Relaxed surfaces of TiSi15C16 (I-43m)

Miller indices refer to the conventional cell with roughly a = 8.8 Å. A slab's termination, or an adsorbate's site, needn't be the most stable one. Unless it was free, the lattice is the bulk crystal's, which may come from another functional.

A (110) slab (32 C, 30 Si and 2 Ti atoms), relaxed in r2SCAN with the first 32 atoms held:
64
Lattice="7.586 0 0 -2.5287 7.1522 0 0 0 25.5508" pbc="T T F"
Si 5.057 4.456 10.449
C 4.388 6.206 10.368
Si 2.516 6.253 10.449
Si 2.543 0.898 10.451
C 4.434 0.898 10.452
Si -0.001 2.697 10.451
C 1.897 2.683 10.47
C -0.631 4.479 10.452
Ti 0 0 12.007
C 2.007 0 12.007
Si 5.045 1.799 12.007
C -0.669 1.892 12.007
Si 2.529 3.576 12.007
C 4.415 3.582 12.007
Si 0.014 5.356 12.007
C 1.905 5.357 12.007
C 1.897 2.683 13.544
Si 2.543 0.898 13.563
C 4.434 0.898 13.562
Si -0.001 2.697 13.563
C -0.631 4.479 13.562
Si 5.057 4.456 13.565
C 4.388 6.206 13.645
Si 2.516 6.253 13.565
Si 5.057 1.788 15.104
C 6.944 1.785 15.099
Si 2.528 3.575 15.087
C 4.426 3.566 15.109
Si 0 5.364 15.104
C 1.887 5.361 15.109
C -0.631 7.142 15.099
Si 5.057 7.151 15.12
C 4.396 0.844 7.395
C 1.869 2.644 7.397
C -0.669 4.426 7.395
C 4.388 6.206 7.363
Si 2.648 1.063 7.615
Si 0.119 2.851 7.615
Si 5.165 4.626 7.609
Si 2.639 6.412 7.609
Si 5.048 7.139 8.827
Si 5.056 1.773 8.854
C 6.935 1.754 8.885
C 4.402 3.53 8.886
Si 2.52 3.564 8.867
C 1.86 5.327 8.886
Si -0.014 5.358 8.854
C -0.658 7.123 8.885
C 1.88 2.658 16.594
C 4.425 0.845 16.663
Si 2.535 0.914 16.663
Si 0.017 2.695 16.663
Si 5.015 4.448 16.702
C -0.678 4.454 16.663
Si 2.522 6.21 16.702
C 4.403 6.227 16.702
Si 0.133 0.188 17.935
Si 5.198 1.951 17.924
Si 0.107 5.551 17.924
C 4.357 3.498 18.143
C 1.845 5.274 18.143
C 1.888 0.01 18.176
C -0.62 1.783 18.176
Ti 2.442 3.453 18.415

A (100) slab (48 C, 45 Si and 3 Ti atoms), relaxed in r2SCAN:
96
Lattice="8.7596 0 0 0 8.7596 0 0 0 29.9021" pbc="T T F"
C 0.518 0.518 7.582
C 8.241 8.241 7.582
Si 1.997 0.143 8.607
Si 0.143 1.997 8.607
Si 8.617 6.763 8.607
Si 6.763 8.617 8.607
C 3.26 1.087 9.472
C 7.501 1.258 9.544
C 1.087 3.26 9.472
C 7.673 5.499 9.472
C 1.258 7.501 9.544
C 5.499 7.673 9.472
Ti 4.38 4.38 10.391
Si 4.38 0 10.467
Si 2.214 2.214 10.497
Si 0 4.38 10.467
Si 6.545 6.545 10.497
Si 0 0 10.639
Si 6.498 2.262 10.715
Si 2.262 6.498 10.715
C 1.108 1.108 11.677
C 5.413 1.09 11.678
C 3.286 3.286 11.669
C 7.669 3.346 11.678
C 1.09 5.413 11.678
C 5.474 5.474 11.669
C 3.346 7.669 11.678
C 7.651 7.651 11.677
Si 2.211 0.004 12.749
Si 0.004 2.211 12.749
Si 8.756 6.548 12.749
Si 6.548 8.756 12.749
Si 4.366 2.193 12.771
Si 2.193 4.366 12.771
Si 6.567 4.393 12.771
Si 4.393 6.567 12.771
C 7.598 1.161 13.783
C 1.161 7.598 13.783
C 3.28 1.1 13.868
C 1.1 3.28 13.868
C 5.462 3.297 13.856
C 3.297 5.462 13.856
C 7.66 5.479 13.868
C 5.479 7.66 13.868
Si 6.558 2.202 14.938
Si 2.202 6.558 14.938
Ti 0 0 14.951
Si 4.38 0 14.951
Si 2.202 2.202 14.965
Si 0 4.38 14.951
Si 4.38 4.38 14.951
Si 6.558 6.558 14.965
C 5.479 1.1 16.034
C 3.297 3.297 16.046
C 7.66 3.28 16.034
C 1.1 5.479 16.034
C 5.462 5.462 16.046
C 3.28 7.66 16.034
C 1.161 1.161 16.119
C 7.598 7.598 16.119
Si 4.393 2.193 17.131
Si 2.193 4.393 17.131
Si 6.567 4.366 17.131
Si 4.366 6.567 17.131
Si 6.548 0.004 17.153
Si 8.756 2.211 17.153
Si 0.004 6.548 17.153
Si 2.211 8.756 17.153
C 3.346 1.09 18.224
C 7.651 1.108 18.225
C 1.09 3.346 18.224
C 5.474 3.286 18.233
C 7.669 5.413 18.224
C 3.286 5.474 18.233
C 1.108 7.651 18.225
C 5.413 7.669 18.224
Si 2.262 2.262 19.187
Si 6.498 6.498 19.187
Si 0 0 19.263
Si 4.38 0 19.435
Si 6.545 2.214 19.405
Si 0 4.38 19.435
Si 2.214 6.545 19.405
Ti 4.38 4.38 19.511
C 5.499 1.087 20.43
C 1.258 1.258 20.358
C 7.673 3.26 20.43
C 1.087 5.499 20.43
C 7.501 7.501 20.358
C 3.26 7.673 20.43
Si 6.763 0.143 21.295
Si 8.617 1.997 21.295
Si 0.143 6.763 21.295
Si 1.997 8.617 21.295
C 8.241 0.518 22.32
C 0.518 8.241 22.32

A (111) slab (80 C, 75 Si and 5 Ti atoms), relaxed in r2SCAN with the first 32 atoms held:
160
Lattice="12.3879 0 0 6.194 10.7283 0 0 0 25.498" pbc="T T F"
C 3.092 1.785 12.434
C 9.296 1.785 12.434
C 12.388 1.892 12.407
C 10.833 4.479 12.445
C 13.943 4.479 12.445
C 9.296 7.142 12.445
C 15.48 7.142 12.445
C 6.194 7.158 12.434
C 7.832 9.782 12.407
C 10.851 9.835 12.445
C 13.925 9.835 12.445
C 16.943 9.782 12.407
C 6.194 1.781 12.453
C 4.639 4.474 12.453
C 7.749 4.474 12.453
C 12.388 7.152 12.554
Ti 0 0 13.076
Si 6.194 0 13.076
Si 4.636 2.677 13.063
Si 7.752 2.677 13.063
Si 10.832 2.697 13.075
Si 13.944 2.697 13.075
Si 3.097 5.364 13.076
Si 6.194 5.375 13.063
Si 9.291 5.364 13.076
Si 12.388 5.356 13.091
Si 7.752 8.032 13.075
Si 17.024 8.032 13.075
Si 10.832 8.05 13.091
Si 13.944 8.05 13.091
Si 9.308 10.727 13.075
Si 15.468 10.727 13.075
C 12.388 5.402 7.314
Si 10.838 6.257 7.325
Si 13.938 6.257 7.325
C 10.872 8.027 7.314
C 13.903 8.027 7.314
Si 12.388 8.942 7.325
C 4.507 2.602 7.449
C 7.881 2.602 7.449
C 6.194 5.524 7.449
C 0 0 7.559
C 10.838 2.706 7.654
C 13.938 2.706 7.654
C 7.763 8.033 7.654
C 17.013 8.033 7.654
C 9.312 10.717 7.654
C 15.463 10.717 7.654
Ti 6.194 3.576 7.751
Si 12.388 3.632 7.909
Si 9.339 8.912 7.909
Si 15.437 8.912 7.909
Si 1.545 0.892 7.975
Si 10.843 0.892 7.975
Si 6.194 8.945 7.975
C 9.444 5.452 8.094
C 15.332 5.452 8.094
C 12.388 10.552 8.094
Si 4.615 0.904 8.158
Si 7.773 0.904 8.158
Si 3.09 3.545 8.158
Si 9.298 3.545 8.158
Si 4.669 6.28 8.158
Si 7.719 6.28 8.158
Ti 12.388 7.152 9.243
C 10.443 6.029 9.483
C 14.333 6.029 9.483
C 12.388 9.398 9.483
C 6.194 3.576 9.941
C 12.388 3.597 9.902
C 9.309 8.93 9.902
C 15.467 8.93 9.902
C 1.548 0.894 9.96
C 4.614 0.945 10.039
C 7.774 0.945 10.039
C 10.84 0.894 9.96
C 3.125 3.524 10.039
C 9.263 3.524 10.039
C 4.705 6.26 10.039
C 7.683 6.26 10.039
C 6.194 8.941 9.96
Si 12.388 1.807 10.513
Si 10.795 4.443 10.505
Si 13.981 4.443 10.505
Si 9.246 7.127 10.505
Si 15.53 7.127 10.505
Si 7.759 9.825 10.513
Si 17.017 9.825 10.513
Si 10.838 9.886 10.505
Si 13.937 9.886 10.505
Si 3.086 1.782 10.586
Si 6.194 1.826 10.565
Si 9.302 1.782 10.586
Si 4.678 4.451 10.565
Si 7.71 4.451 10.565
Si 6.194 7.164 10.586
C 4.535 2.618 14.979
C 7.853 2.618 14.979
C 10.844 2.694 14.997
C 13.932 2.694 14.997
C 12.388 5.345 14.991
C 9.298 5.368 14.993
C 15.478 5.368 14.993
C 6.194 5.492 14.979
C 7.755 8.044 14.997
C 17.021 8.044 14.997
C 10.823 8.056 14.991
C 13.953 8.056 14.991
C 9.299 10.718 14.997
C 12.388 10.72 14.993
C 15.477 10.718 14.997
C 0 0 15.107
Si 1.571 0.907 15.566
Si 4.653 0.889 15.636
Si 7.735 0.889 15.636
Si 10.817 0.907 15.566
Si 3.097 3.585 15.636
Si 9.291 3.585 15.636
Si 12.388 3.575 15.579
Si 4.637 6.254 15.636
Si 7.751 6.254 15.636
Si 10.85 6.264 15.566
Si 13.926 6.264 15.566
Si 6.194 8.914 15.566
Si 9.29 8.941 15.579
Si 12.388 8.928 15.566
Si 15.486 8.941 15.579
Ti 6.194 3.576 15.703
C 10.827 6.251 17.427
C 13.949 6.251 17.427
C 12.388 8.955 17.427
C 12.388 3.561 17.513
C 9.278 8.948 17.513
C 15.498 8.948 17.513
C 1.569 0.906 17.564
C 4.624 0.855 17.643
C 7.764 0.855 17.643
C 10.819 0.906 17.564
C 3.052 3.577 17.643
C 9.336 3.577 17.643
C 4.623 6.296 17.643
C 7.765 6.296 17.643
C 6.194 8.916 17.564
Si 6.194 1.787 17.782
Si 12.388 1.795 17.765
Si 4.644 4.471 17.782
Si 7.744 4.471 17.782
Si 7.748 9.831 17.765
Si 17.028 9.831 17.765
C 6.194 3.576 18.071
Si 10.9 4.546 18.158
Si 13.876 4.546 18.158
Si 9.387 7.167 18.158
Si 15.389 7.167 18.158
Si 10.875 9.744 18.158
Si 13.901 9.744 18.158
Si 3.106 1.793 18.293
Si 9.282 1.793 18.293
Si 6.194 7.142 18.293
Ti 12.388 7.152 18.342

A (211) slab (48 C, 45 Si and 3 Ti atoms), relaxed in r2SCAN with the first 32 atoms held:
96
Lattice="7.586 0 0 0 12.3879 0 0 0 24.5595" pbc="T T F"
Si 0 0 10.936
C 1.887 0 10.942
C 1.897 3.102 10.926
Si 7.585 3.08 10.935
Ti 0 6.194 10.936
C 2.007 6.194 10.936
C 1.897 9.286 10.926
Si 7.585 9.308 10.935
Si 2.528 1.558 11.817
C 4.426 1.555 11.84
Si 2.543 4.638 11.835
C 4.434 4.639 11.834
Si 2.543 7.75 11.835
C 4.434 7.749 11.834
Si 2.528 10.83 11.817
C 4.426 10.833 11.84
Si 5.072 0 12.716
C 6.962 0 12.717
Si 5.057 3.097 12.724
C 6.944 3.102 12.722
Si 5.045 6.194 12.735
Si 5.057 9.291 12.724
C 6.944 9.286 12.722
C 6.917 6.194 12.828
C 1.86 1.638 13.567
Si 7.573 1.558 13.613
Si 7.585 4.638 13.633
C 1.897 4.657 13.619
C 1.897 7.731 13.619
Si 7.585 7.75 13.633
C 1.86 10.749 13.567
Si 7.573 10.83 13.613
Ti 4.987 0 7.225
Si 5.05 6.194 7.443
C 6.822 0 7.453
Si 5.084 2.743 7.483
Si 5.084 9.645 7.483
C 6.822 3.081 7.579
C 6.822 9.307 7.579
C 6.797 6.194 7.666
Si 7.581 1.502 8.194
Si 0.021 4.619 8.199
Si 0.021 7.769 8.199
Si 7.581 10.886 8.194
C 1.834 4.647 8.339
C 1.834 7.741 8.339
C 1.827 1.534 8.376
C 1.827 10.854 8.376
Si 2.51 0 9.11
Si 2.477 3.101 9.068
Si 2.488 6.194 9.051
Si 2.477 9.287 9.068
C 4.397 0 9.194
C 4.353 3.098 9.177
C 4.373 6.194 9.189
C 4.353 9.289 9.177
Si 5.06 1.53 10.046
C 6.884 4.543 10.023
Si 5.033 4.62 10.032
Si 5.033 7.768 10.032
C 6.884 7.845 10.023
Si 5.06 10.858 10.046
C 6.947 1.536 10.075
C 6.947 10.851 10.075
C 4.565 0 14.392
C 4.407 6.194 14.436
Si 2.508 3.104 14.509
Si 2.537 6.194 14.463
Si 2.508 9.284 14.509
C 4.396 3.108 14.598
C 4.396 9.279 14.598
Ti 2.605 0 14.7
Si 5.033 1.511 15.371
C 6.905 1.59 15.435
C 6.889 4.609 15.439
Si 5.005 4.709 15.428
Si 5.005 7.679 15.428
C 6.889 7.779 15.439
C 6.905 10.798 15.435
Si 5.033 10.877 15.371
Si 7.5 6.194 15.991
Si 7.462 0 16.083
C 1.866 3.119 16.368
C 1.62 6.194 16.445
C 1.866 9.269 16.368
Si 7.467 3.108 16.504
Si 7.467 9.28 16.504
C 3.988 0.738 16.728
C 3.988 11.65 16.728
C 1.342 0 17.026
Si 2.397 1.48 17.038
Si 2.571 4.729 16.951
C 4.211 5.445 16.959
C 4.211 6.943 16.959
Si 2.571 7.658 16.951
Si 2.397 10.908 17.038

A (110) slab (32 C, 30 Si and 2 Ti atoms), relaxed in RPBE with the first 40 atoms held:
64
Lattice="7.6647 0 0 -2.5549 7.2264 0 0 0 25.6634" pbc="T T F"
C 4.445 0.858 6.138
C 1.893 2.677 6.14
C -0.673 4.477 6.138
C 4.437 6.275 6.104
Si 2.68 1.079 6.381
Si 0.125 2.886 6.381
Si 5.222 4.679 6.374
Si 2.671 6.483 6.374
Si 5.108 1.789 7.621
Si 2.544 3.598 7.635
Si -0.016 5.412 7.621
Si 5.099 7.211 7.593
C 7.005 1.77 7.651
C 4.446 3.564 7.652
C 1.878 5.38 7.652
C -0.666 7.195 7.651
Si 2.57 0.908 9.233
C 4.48 0.907 9.234
Si -0.001 2.725 9.233
C -0.638 4.526 9.234
Si 5.109 4.502 9.231
Si 2.542 6.318 9.231
C 4.434 6.271 9.151
C 1.917 2.711 9.252
Ti 0 0 10.805
C 2.026 0 10.805
Si 5.097 1.818 10.805
C -0.675 1.91 10.805
Si 2.555 3.613 10.805
C 4.461 3.619 10.805
Si 0.015 5.411 10.805
C 1.925 5.412 10.805
Si 2.57 0.908 12.377
C 4.48 0.907 12.376
Si -0.001 2.725 12.377
C 1.917 2.711 12.358
C -0.638 4.526 12.376
Si 5.109 4.502 12.379
Si 2.542 6.318 12.379
C 4.434 6.271 12.459
Si 0.008 0.011 13.934
C 1.925 0.007 13.927
C -0.635 1.817 13.927
Si 5.123 1.81 13.917
Si 2.551 3.608 13.934
C 4.47 3.603 13.935
Si -0.001 5.433 13.917
C 1.907 5.415 13.935
Si 2.568 0.931 15.51
C 4.478 0.859 15.501
Si 0.021 2.731 15.51
C 1.903 2.691 15.453
C -0.683 4.508 15.501
Si 5.071 4.498 15.539
Si 2.55 6.28 15.539
C 4.452 6.297 15.537
Si 0.143 0.202 16.772
Si 5.263 1.982 16.764
Si 0.114 5.622 16.764
C 1.915 0.02 17.041
C -0.62 1.812 17.041
C 4.407 3.541 17.001
C 1.87 5.335 17.001
Ti 2.479 3.506 17.285

A (110) slab with C added as an adsorbate (33 C, 30 Si and 2 Ti atoms), relaxed in RPBE with the first 40 atoms held:
65
Lattice="7.6647 0 0 -2.5549 7.2264 0 0 0 25.6634" pbc="T T F"
C 4.445 0.858 6.138
C 1.893 2.677 6.14
C -0.673 4.477 6.138
C 4.437 6.275 6.104
Si 2.68 1.079 6.381
Si 0.125 2.886 6.381
Si 5.222 4.679 6.374
Si 2.671 6.483 6.374
Si 5.108 1.789 7.621
Si 2.544 3.598 7.635
Si -0.016 5.412 7.621
Si 5.099 7.211 7.593
C 7.005 1.77 7.651
C 4.446 3.564 7.652
C 1.878 5.38 7.652
C -0.666 7.195 7.651
Si 2.57 0.908 9.233
C 4.48 0.907 9.234
Si -0.001 2.725 9.233
C -0.638 4.526 9.234
Si 5.109 4.502 9.231
Si 2.542 6.318 9.231
C 4.434 6.271 9.151
C 1.917 2.711 9.252
Ti 0 0 10.805
C 2.026 0 10.805
Si 5.097 1.818 10.805
C -0.675 1.91 10.805
Si 2.555 3.613 10.805
C 4.461 3.619 10.805
Si 0.015 5.411 10.805
C 1.925 5.412 10.805
Si 2.57 0.908 12.377
C 4.48 0.907 12.376
Si -0.001 2.725 12.377
C 1.917 2.711 12.358
C -0.638 4.526 12.376
Si 5.109 4.502 12.379
Si 2.542 6.318 12.379
C 4.434 6.271 12.459
Si 0.006 0.014 13.936
C 1.92 0 13.921
C -0.633 1.824 13.928
Si 5.126 1.814 13.916
Si 2.559 3.598 13.936
C 4.472 3.603 13.94
Si -0.018 5.424 13.933
C 1.896 5.399 13.927
C 1.906 2.689 15.449
Si 2.552 0.909 15.497
C 4.468 0.855 15.5
Si 0.016 2.747 15.519
C -0.677 4.537 15.498
Si 2.551 6.296 15.464
C 4.449 6.299 15.545
Si 5.071 4.491 15.557
Si 0.142 0.226 16.775
Si 5.265 1.991 16.758
C 1.914 5.3 16.906
C -0.633 1.815 17.017
C 4.448 3.559 17.044
Si -0.072 5.578 16.957
C 1.912 0.08 17.068
Ti 2.528 3.298 17.341
C 1.22 4.753 17.957

A (110) slab with C added as an adsorbate (33 C, 30 Si and 2 Ti atoms), relaxed in RPBE with the first 40 atoms held:
65
Lattice="7.6647 0 0 -2.5549 7.2264 0 0 0 25.6634" pbc="T T F"
Ti 2.469 3.492 5.883
C 1.911 0.016 6.117
C -0.622 1.807 6.117
C 4.4 3.533 6.158
C 1.864 5.326 6.158
Si 0.139 0.197 6.382
Si 5.259 1.976 6.391
Si 0.11 5.617 6.391
Si 5.066 4.492 7.617
Si 2.546 6.273 7.617
C 4.447 6.289 7.614
Si 2.56 0.923 7.654
C 4.471 0.851 7.653
Si 0.017 2.721 7.654
C 1.901 2.688 7.721
C -0.688 4.499 7.653
Si 5.11 1.807 9.229
C 7.016 1.804 9.234
Si 2.554 3.612 9.246
C 4.472 3.603 9.224
Si 0 5.42 9.229
C 1.906 5.417 9.224
C -0.638 7.216 9.234
Si 5.109 7.225 9.212
C 4.434 6.271 10.704
Si 2.57 0.908 10.786
C 4.48 0.907 10.787
Si -0.001 2.725 10.786
C 1.917 2.711 10.805
C -0.638 4.526 10.787
Si 5.109 4.502 10.784
Si 2.542 6.318 10.784
Ti 0 0 12.358
C 2.026 0 12.358
Si 5.097 1.818 12.358
C -0.675 1.91 12.358
Si 2.555 3.613 12.358
C 4.461 3.619 12.358
Si 0.015 5.411 12.358
C 1.925 5.412 12.358
Si 2.59 0.926 13.912
C 4.497 0.909 13.929
C 1.925 2.723 13.916
Si 0.01 2.75 13.912
C -0.642 4.543 13.929
Si 5.111 4.483 13.936
Si 2.523 6.313 13.936
C 4.426 6.259 14.017
Si 0.035 0.048 15.441
Si 5.113 1.771 15.549
C 7.021 1.803 15.498
Si 2.552 3.61 15.526
C 4.46 3.56 15.488
Si -0.034 5.411 15.548
C 1.87 5.392 15.488
C -0.64 7.221 15.497
Si 2.703 1.105 16.791
Si 0.14 2.917 16.79
Si 5.189 4.503 16.944
C 4.486 6.349 16.873
Si 2.516 6.394 16.943
C 1.903 2.692 17.012
C 4.461 0.871 17.073
C -0.667 4.497 17.072
C 3.908 5.527 17.826

A (110) slab with C added as an adsorbate (33 C, 30 Si and 2 Ti atoms), relaxed in RPBE with the first 40 atoms held:
65
Lattice="7.6647 0 0 -2.5549 7.2264 0 0 0 25.6634" pbc="T T F"
C 4.445 0.858 6.138
C 1.893 2.677 6.14
C -0.673 4.477 6.138
C 4.437 6.275 6.104
Si 2.68 1.079 6.381
Si 0.125 2.886 6.381
Si 5.222 4.679 6.374
Si 2.671 6.483 6.374
Si 5.108 1.789 7.621
Si 2.544 3.598 7.635
Si -0.016 5.412 7.621
Si 5.099 7.211 7.593
C 7.005 1.77 7.651
C 4.446 3.564 7.652
C 1.878 5.38 7.652
C -0.666 7.195 7.651
Si 2.57 0.908 9.233
C 4.48 0.907 9.234
Si -0.001 2.725 9.233
C -0.638 4.526 9.234
Si 5.109 4.502 9.231
Si 2.542 6.318 9.231
C 4.434 6.271 9.151
C 1.917 2.711 9.252
Ti 0 0 10.805
C 2.026 0 10.805
Si 5.097 1.818 10.805
C -0.675 1.91 10.805
Si 2.555 3.613 10.805
C 4.461 3.619 10.805
Si 0.015 5.411 10.805
C 1.925 5.412 10.805
Si 2.57 0.908 12.377
C 4.48 0.907 12.376
Si -0.001 2.725 12.377
C 1.917 2.711 12.358
C -0.638 4.526 12.376
Si 5.109 4.502 12.379
Si 2.542 6.318 12.379
C 4.434 6.271 12.459
C -0.63 1.806 13.927
Si 5.134 1.817 13.912
Si 2.551 3.621 13.934
C 4.47 3.603 13.932
Si -0.004 5.409 13.933
C 1.899 5.42 13.936
C -0.643 7.214 13.928
Si 5.097 7.224 13.951
Si 2.601 0.976 15.407
C 4.494 0.881 15.5
Si 0.021 2.697 15.514
C 1.91 2.707 15.461
C -0.673 4.484 15.481
Si 5.071 4.501 15.532
Si 2.533 6.281 15.538
C 4.439 6.301 15.515
C 1.934 0.032 16.849
Si 5.281 1.999 16.784
Si -0.025 0.089 16.949
Si 0.079 5.412 16.925
C 4.407 3.551 16.999
C 1.889 5.381 17.047
C -0.605 1.809 17.092
Ti 2.491 3.563 17.301
C -1.181 6.455 17.834

A (110) slab with C added as an adsorbate (33 C, 30 Si and 2 Ti atoms, net moment 1.8 μB), relaxed in RPBE with the first 40 atoms held:
65
Lattice="7.6647 0 0 -2.5549 7.2264 0 0 0 25.6634" pbc="T T F"
C 4.445 0.858 6.138
C 1.893 2.677 6.14
C -0.673 4.477 6.138
C 4.437 6.275 6.104
Si 2.68 1.079 6.381
Si 0.125 2.886 6.381
Si 5.222 4.679 6.374
Si 2.671 6.483 6.374
Si 5.108 1.789 7.621
Si 2.544 3.598 7.635
Si -0.016 5.412 7.621
Si 5.099 7.211 7.593
C 7.005 1.77 7.651
C 4.446 3.564 7.652
C 1.878 5.38 7.652
C -0.666 7.195 7.651
Si 2.57 0.908 9.233
C 4.48 0.907 9.234
Si -0.001 2.725 9.233
C -0.638 4.526 9.234
Si 5.109 4.502 9.231
Si 2.542 6.318 9.231
C 4.434 6.271 9.151
C 1.917 2.711 9.252
Ti 0 0 10.805
C 2.026 0 10.805
Si 5.097 1.818 10.805
C -0.675 1.91 10.805
Si 2.555 3.613 10.805
C 4.461 3.619 10.805
Si 0.015 5.411 10.805
C 1.925 5.412 10.805
Si 2.57 0.908 12.377
C 4.48 0.907 12.376
Si -0.001 2.725 12.377
C 1.917 2.711 12.358
C -0.638 4.526 12.376
Si 5.109 4.502 12.379
Si 2.542 6.318 12.379
C 4.434 6.271 12.459
Si 0.004 0.006 13.925
Si 5.106 1.8 13.935
C 7.002 1.801 13.908
Si 2.551 3.607 13.933
Si -0.005 5.414 13.935
C -0.636 7.202 13.908
C 4.474 3.603 13.959
C 1.906 5.419 13.959
Si 2.605 0.86 15.433
C 1.842 2.605 15.358
Si -0.057 2.743 15.433
C 4.51 0.908 15.533
Si 5.099 4.525 15.528
C -0.648 4.555 15.533
Si 2.566 6.316 15.528
C 4.47 6.323 15.542
Si 0.157 0.223 16.795
C 4.229 3.663 17.032
C 2.044 5.209 17.031
C 1.975 0.103 17.078
C -0.561 1.896 17.078
Si 5.138 1.97 17.072
Si 0.145 5.501 17.071
Ti 1.767 2.499 17.345
C 2.984 4.22 17.361
